Relaxed structures: I41/a BaWO4(001) on I-42m Cu2WS4(001)

1 cell of BaWO4(001) on 1 of Cu2WS4(001), with [010] along [100]; the film is strained by −3.8% and −3.8% in the plane and +3.1% along its normal. The learned potential PET-MAD placed the film on the substrate, for up to three pairs of terminations. DFT then relaxed up to 6 Å on each side of the interface, with the rest of the substrate held and the rest of the film rigid, and the same atoms of each slab alone.

The interface (6 Ba, 8 Cu, 24 O, 16 S and 10 W atoms), relaxed in r2SCAN+rVV10:
64
Lattice="5.3975 0 0 0 5.3975 0 0 0 51.2" pbc="T T F"
S 1.407 1.408 6.559
S 3.988 3.987 6.56
W 2.698 2.698 7.847
Cu 2.697 0 7.859
Cu 0 2.694 7.862
S 3.982 1.41 9.145
S 1.409 3.984 9.145
S 1.288 1.288 11.677
S 4.109 4.109 11.677
W 0 0 12.966
Cu 2.699 0 12.966
Cu 0 2.699 12.966
S 4.109 1.288 14.255
S 1.288 4.109 14.255
S 1.411 1.411 16.73
S 3.987 3.987 16.73
Cu 2.699 0 18.018
Cu 0 2.699 18.018
W 2.699 2.699 18.018
S 3.987 1.411 19.307
S 1.411 3.987 19.307
S 1.3 1.283 21.819
S 4.105 4.112 21.818
Cu 2.71 0.005 23.126
Cu 5.395 2.691 23.099
W 0.009 5.391 23.104
S 4.131 1.283 24.41
S 1.299 4.084 24.376
O 1.863 1.642 26.588
O 3.354 4.06 26.632
Ba 0.178 5.249 27.467
W 2.791 2.719 27.637
O 4.228 1.913 28.348
O 1.661 3.449 28.817
O 1.617 0.684 29.645
O 4.137 4.605 29.743
Ba 0.059 2.529 30.739
W 2.78 5.249 30.709
O 3.491 1.102 31.749
O 1.986 4.028 31.746
O 0.789 1.106 32.914
O 4.682 4.029 32.913
Ba 2.735 2.569 33.949
W 0.036 5.267 33.947
O 4.198 0.622 34.982
O 1.271 4.513 34.981
O 1.274 1.815 36.15
O 4.2 3.323 36.153
W 0.038 2.567 37.186
Ba 2.735 5.267 37.186
O 4.684 1.33 38.219
O 0.792 3.801 38.222
O 1.983 1.33 39.386
O 3.488 3.805 39.387
W 2.735 2.567 40.417
Ba 0.037 5.265 40.421
O 3.998 1.848 41.442
O 1.475 3.286 41.445
O 1.414 0.607 42.635
O 4.063 4.532 42.642
W 2.735 5.268 43.596
Ba 0.035 2.566 43.701
O 3.432 1.12 44.627
O 2.033 4.019 44.625

The strained slab of I41/a BaWO4(001) alone (6 Ba, 24 O and 6 W atoms), relaxed in r2SCAN+rVV10:
36
Lattice="5.3975 0 0 0 5.3975 0 0 0 32" pbc="T T F"
O 1.872 1.609 6.99
O 3.301 4.07 7.026
Ba 0.172 5.222 7.878
W 2.781 2.709 8.025
O 4.242 1.921 8.714
O 1.644 3.414 9.218
O 1.593 0.651 10.058
O 4.119 4.589 10.142
Ba 0.04 2.506 11.142
W 2.762 5.221 11.118
O 3.476 1.072 12.158
O 1.971 3.998 12.155
O 0.775 1.077 13.322
O 4.668 3.999 13.321
Ba 2.721 2.539 14.357
W 0.021 5.237 14.355
O 4.183 0.592 15.391
O 1.257 4.483 15.389
O 1.26 1.785 16.559
O 4.185 3.293 16.562
W 0.024 2.537 17.594
Ba 2.72 5.237 17.594
O 4.67 1.3 18.628
O 0.778 3.771 18.631
O 1.969 1.3 19.794
O 3.473 3.775 19.796
W 2.721 2.538 20.825
Ba 0.023 5.235 20.83
O 3.983 1.818 21.85
O 1.46 3.256 21.853
O 1.399 0.577 23.044
O 4.048 4.502 23.051
W 2.72 5.238 24.005
Ba 0.021 2.536 24.109
O 3.417 1.09 25.036
O 2.018 3.989 25.033
